Relaxed structures from a DFT study of N on Se's site in free-standing monolayer MoSSe (Janus 2H)

They can include metastable forms and reference structures, such as a clean host or a free molecule. Learned potentials proposed many of the starting structures, and made any amorphous part.

A slab (Mo36NS36Se35, charge +1), relaxed in rev-vdW-DF2:
108
Lattice="19.416 0 0 -9.708 16.8147 0 0 0 19" pbc="T T F"
Se 6.448 1.869 7.727
Se 9.708 1.872 7.704
Se 12.968 1.869 7.728
Se 4.827 4.655 7.742
Se 8.081 4.67 7.707
Se 11.334 4.67 7.707
Se 14.588 4.656 7.742
Se -3.224 7.452 7.728
Se 0 7.453 7.734
Se 3.224 7.452 7.728
Se 6.467 7.466 7.707
Se 9.708 7.473 7.701
Se 12.949 7.467 7.707
Se -4.857 10.274 7.705
Se -1.618 10.269 7.707
Se 1.618 10.269 7.707
Se 4.857 10.274 7.705
Se 8.093 10.283 7.707
Se 11.322 10.283 7.707
Se -6.484 13.098 7.727
Se -3.242 13.081 7.706
Se 0 13.078 7.701
Se 3.242 13.081 7.707
Se 6.484 13.099 7.727
Se 9.708 13.109 7.741
Se -4.872 15.891 7.734
Se -1.624 15.884 7.706
Se 1.624 15.884 7.706
Se 4.872 15.891 7.734
Se 3.158 1.866 7.805
Se 16.258 1.865 7.804
Se -1.576 4.604 7.805
Se 1.576 4.605 7.805
Se -8.127 15.95 7.804
Se 8.126 15.95 7.805
N -0.001 1.869 8.657
Mo 9.708 0.001 9.411
Mo 8.089 2.804 9.416
Mo 11.327 2.804 9.416
Mo 6.467 5.602 9.423
Mo 9.708 5.605 9.41
Mo 12.949 5.602 9.423
Mo -1.615 8.41 9.428
Mo 1.615 8.41 9.428
Mo 4.855 8.406 9.416
Mo 8.09 8.407 9.41
Mo 11.326 8.408 9.41
Mo 14.561 8.405 9.416
Mo -3.237 11.209 9.411
Mo 0 11.211 9.41
Mo 3.237 11.209 9.411
Mo 6.474 11.21 9.416
Mo 9.708 11.216 9.423
Mo 12.942 11.21 9.416
Mo -4.85 14.013 9.428
Mo -1.617 14.012 9.41
Mo 1.617 14.012 9.41
Mo 4.85 14.013 9.428
Mo -3.235 16.811 9.428
Mo 3.235 16.811 9.428
Mo 4.843 2.795 9.461
Mo 14.574 2.795 9.462
Mo -3.223 5.599 9.462
Mo 0 5.615 9.486
Mo 3.223 5.599 9.462
Mo -8.089 14.026 9.461
Mo 8.089 14.026 9.461
Mo -6.464 16.81 9.486
Mo 6.463 16.81 9.486
Mo 0 0.111 9.565
Mo -1.522 2.747 9.566
Mo 1.521 2.747 9.565
S 9.708 1.869 10.946
S 8.094 4.673 10.949
S 11.321 4.673 10.949
S 6.476 7.476 10.949
S 9.708 7.473 10.943
S 12.94 7.476 10.949
S -4.855 10.275 10.946
S -1.619 10.287 10.95
S 1.619 10.287 10.949
S 4.855 10.275 10.946
S 8.089 10.27 10.949
S 11.326 10.271 10.949
S -3.226 13.072 10.949
S 0 13.078 10.944
S 3.226 13.072 10.949
S -1.608 15.876 10.949
S 1.608 15.876 10.949
S 3.253 1.861 11.016
S 6.488 1.863 10.958
S 12.928 1.864 10.959
S 16.163 1.86 11.017
S -1.62 4.69 11.017
S 1.62 4.689 11.016
S 4.862 4.676 10.975
S 14.553 4.676 10.975
S -3.24 7.489 10.959
S 0 7.508 10.981
S 3.24 7.489 10.958
S -6.46 13.067 10.958
S 6.46 13.067 10.958
S 9.708 13.068 10.975
S -8.075 15.869 11.016
S -4.824 15.863 10.981
S 4.824 15.863 10.981
S 8.075 15.869 11.016
S 0 1.868 11.299

A slab (Mo36NS36Se35, net moment 1 μB), relaxed in rev-vdW-DF2:
108
Lattice="19.416 0 0 -9.708 16.8147 0 0 0 19" pbc="T T F"
Se 6.443 1.869 7.74
Se 9.708 1.87 7.723
Se 12.973 1.869 7.74
Se 4.827 4.655 7.749
Se 8.081 4.668 7.722
Se 11.335 4.668 7.722
Se 14.589 4.655 7.748
Se -3.222 7.448 7.74
Se 3.222 7.448 7.74
Se 6.465 7.467 7.722
Se 9.708 7.473 7.717
Se 12.951 7.467 7.722
Se -4.855 10.275 7.723
Se -1.618 10.267 7.727
Se 1.618 10.266 7.727
Se 4.855 10.275 7.723
Se 8.092 10.285 7.722
Se 11.324 10.285 7.722
Se -6.487 13.103 7.74
Se -3.244 13.083 7.727
Se 0 13.078 7.723
Se 3.244 13.083 7.727
Se 6.487 13.103 7.74
Se 9.708 13.11 7.748
Se -1.626 15.885 7.727
Se 1.626 15.885 7.727
Se 3.149 1.869 7.804
Se 16.268 1.869 7.804
Se -1.574 4.594 7.804
Se 1.575 4.594 7.804
Se 0 7.444 7.75
Se -4.879 15.895 7.751
Se 4.879 15.895 7.75
Se -8.135 15.956 7.804
Se 8.135 15.956 7.804
N -0.001 1.868 8.603
Mo 6.468 -0.001 9.444
Mo 9.708 0.001 9.429
Mo 12.948 -0.001 9.444
Mo 8.085 2.802 9.431
Mo 11.331 2.802 9.43
Mo 6.466 5.601 9.435
Mo 9.708 5.604 9.424
Mo 12.95 5.601 9.435
Mo -4.851 8.403 9.431
Mo -1.615 8.404 9.444
Mo 1.615 8.404 9.444
Mo 4.851 8.403 9.431
Mo 8.089 8.408 9.424
Mo 11.327 8.408 9.424
Mo -6.474 11.214 9.431
Mo -3.237 11.209 9.429
Mo 0 11.209 9.43
Mo 3.237 11.209 9.429
Mo 6.474 11.214 9.431
Mo 9.708 11.217 9.435
Mo -4.855 14.016 9.444
Mo -1.618 14.012 9.43
Mo 1.618 14.012 9.43
Mo 4.855 14.016 9.444
Mo 3.235 0 9.494
Mo 16.181 0.001 9.494
Mo 4.837 2.799 9.467
Mo 14.579 2.799 9.466
Mo -3.224 5.592 9.466
Mo 0 5.604 9.494
Mo 3.225 5.592 9.467
Mo -8.095 14.029 9.467
Mo 8.095 14.029 9.466
Mo 0 0.117 9.565
Mo -1.517 2.744 9.565
Mo 1.516 2.744 9.565
S 3.244 1.866 11.028
S 6.478 1.867 10.975
S 9.708 1.87 10.961
S 12.938 1.867 10.975
S 16.171 1.866 11.028
S -1.62 4.679 11.028
S 1.62 4.679 11.027
S 4.859 4.673 10.987
S 8.092 4.672 10.962
S 11.324 4.672 10.962
S 14.557 4.674 10.987
S -3.238 7.479 10.975
S 0 7.495 10.995
S 3.238 7.479 10.975
S 6.474 7.475 10.962
S 9.708 7.473 10.956
S 12.942 7.475 10.962
S -4.855 10.275 10.961
S -1.619 10.282 10.967
S 1.619 10.282 10.967
S 4.855 10.275 10.961
S 8.09 10.273 10.962
S 11.326 10.273 10.962
S -6.468 13.073 10.975
S -3.231 13.074 10.967
S 0 13.078 10.963
S 3.231 13.074 10.966
S 6.468 13.073 10.975
S 9.708 13.073 10.987
S -8.084 15.875 11.028
S -4.836 15.87 10.996
S -1.612 15.879 10.967
S 1.612 15.879 10.966
S 4.835 15.87 10.995
S 8.084 15.875 11.028
S 0 1.868 11.283

A slab (Mo36NS36Se35, charge -1), relaxed in rev-vdW-DF2:
108
Lattice="19.416 0 0 -9.708 16.8147 0 0 0 19" pbc="T T F"
Se 6.437 1.869 7.744
Se 9.709 1.868 7.732
Se 12.98 1.869 7.746
Se 4.827 4.655 7.75
Se 8.081 4.666 7.728
Se 11.336 4.666 7.729
Se -3.218 7.442 7.746
Se 3.219 7.443 7.745
Se 6.463 7.468 7.729
Se 9.709 7.473 7.724
Se 12.954 7.467 7.729
Se -4.853 10.276 7.732
Se -1.617 10.263 7.737
Se 1.617 10.264 7.737
Se 4.854 10.276 7.732
Se 8.091 10.287 7.729
Se 11.326 10.286 7.729
Se -6.49 13.108 7.745
Se -3.245 13.085 7.737
Se 0 13.078 7.733
Se 3.246 13.085 7.737
Se 6.49 13.109 7.745
Se -1.628 15.885 7.736
Se 1.63 15.885 7.737
Se 3.136 1.876 7.799
Se 16.28 1.876 7.801
Se -1.574 4.581 7.801
Se 1.574 4.581 7.8
Se 14.59 4.655 7.752
Se 0 7.433 7.76
Se 9.708 13.109 7.75
Se -4.888 15.901 7.758
Se 4.889 15.901 7.76
Se -8.147 15.964 7.8
Se 8.146 15.964 7.8
N -0.001 1.869 8.537
Mo 9.708 0 9.437
Mo 8.083 2.799 9.436
Mo 11.334 2.799 9.437
Mo 6.466 5.601 9.439
Mo 9.708 5.602 9.429
Mo 12.951 5.601 9.44
Mo -4.847 8.402 9.437
Mo 4.848 8.403 9.437
Mo 8.088 8.409 9.429
Mo 11.329 8.409 9.429
Mo -6.472 11.218 9.437
Mo -3.235 11.21 9.438
Mo 0 11.209 9.439
Mo 3.236 11.21 9.438
Mo 6.473 11.218 9.437
Mo 9.708 11.217 9.439
Mo -1.619 14.013 9.438
Mo 1.619 14.013 9.439
Mo 3.226 0.006 9.495
Mo 6.464 0 9.45
Mo 12.953 0 9.451
Mo 16.19 0.006 9.497
Mo 4.835 2.805 9.467
Mo 14.581 2.804 9.468
Mo -3.228 5.588 9.468
Mo 0.001 5.593 9.497
Mo 3.229 5.587 9.467
Mo -1.614 8.4 9.452
Mo 1.614 8.4 9.451
Mo -4.858 14.02 9.45
Mo 4.859 14.02 9.451
Mo 8.102 14.028 9.467
Mo 11.315 14.028 9.467
Mo 0 0.135 9.562
Mo -1.502 2.736 9.563
Mo 1.501 2.736 9.562
S 3.234 1.873 11.03
S 6.471 1.869 10.982
S 9.708 1.869 10.967
S 12.945 1.869 10.983
S 16.182 1.872 11.032
S -1.62 4.667 11.032
S 1.622 4.666 11.031
S 4.859 4.673 10.991
S 8.091 4.67 10.965
S 11.325 4.67 10.966
S 14.558 4.673 10.992
S -3.236 7.472 10.983
S 0 7.483 11.001
S 3.237 7.472 10.983
S 6.472 7.474 10.966
S 9.708 7.473 10.96
S 12.944 7.475 10.966
S -4.854 10.275 10.968
S -1.618 10.278 10.974
S 1.619 10.278 10.974
S 4.855 10.275 10.968
S 8.089 10.275 10.966
S 11.328 10.275 10.966
S -6.473 13.079 10.982
S -3.234 13.077 10.973
S 0 13.078 10.971
S 3.234 13.077 10.974
S 6.474 13.078 10.983
S 9.708 13.073 10.991
S -8.095 15.881 11.03
S -4.846 15.876 11
S -1.616 15.88 10.973
S 1.616 15.88 10.974
S 4.846 15.876 11.001
S 8.096 15.88 11.031
S 0 1.869 11.276
